KRb3H4Po4 (Imm2)

KRb3H4Po4 was built from RbHPo (Amm2; itself a constructed crystal) by replacing 25% of the Rb by Cs in an ordered pattern, then replacing Cs by K.

Method
The geometry is from PBEsol (600 eV cutoff) under symmetry constraints. Values from the machine-learned potential PET-MAD-S 1.6, r2SCAN and the hybrid HISS follow a separate relaxation.

Computing times, on virtual CPUs of a shared Intel Xeon server
Method | k-points | One run
PBEsol | 5×5×5 | 4.7 min on 1 CPU
r2SCAN | 5×5×5 | 2 min on 2 CPUs
HISS | 5×5×5 | 3.4 min on 16 CPUs
HSE06 | 5×5×5 | 3.3 min on 16 CPUs
PET-MAD-S 1.6 | n/a | under 1 s on 1 CPU
One run is the wall time to compute the 12-atom cell from scratch, at fixed geometry with those k-points, plus any analysis of its bands, orbitals and charges, which differs between methods.

Spin-orbit coupling splits the 6p bands of Po by 2 eV or more, so the gaps, masses and densities of states of a method without it are rough. HISS is a doubly range-separated hybrid on PBE, with exact exchange only at middle range. The density of states is a broadened average over interpolated bands, and can be 20% or more from the value at the Fermi level itself.

Structure
The crystal is orthorhombic (Imm2). Its primitive cell in POSCAR format:
KRb3H4Po4
1.0
0 -5.955 0
6.3984 -2.9775 5.0272
-6.3984 2.9775 5.0272
H K Rb Po
4 1 3 4
Direct
0.0651 0.704 0.704
0.565 0.197 0.197
0.9349 0.704 0.704
0.435 0.197 0.197
0 0.9911 0.9911
0.5 0.4918 0.4918
0.7518 0.9144 0.418
0.2482 0.418 0.9144
0.8756 0.4472 0.1984
0.3759 0.9585 0.7102
0.6241 0.7102 0.9585
0.1244 0.1984 0.4472

Properties
Formation energy (eV/atom): PBEsol gives −0.466, PET-MAD-S 1.6 gives −0.621, r2SCAN gives −0.592
Volume per atom (Å³): PBEsol gives 31.93, PET-MAD-S 1.6 gives 33.43, r2SCAN gives 33.33, HISS gives 33.98
Density of states within 0.4 eV of E_F (states/eV per atom): PBEsol gives 0.42, r2SCAN gives 0.42
Highest phonon at Γ (cm⁻¹): PBEsol gives 3962, PET-MAD-S 1.6 gives 4314, r2SCAN gives 4248

It has no band gap in PBEsol, and the states at the Fermi level are mainly Po p.

Stability
At 0 K, PBEsol finds a vibration that is very soft or unstable.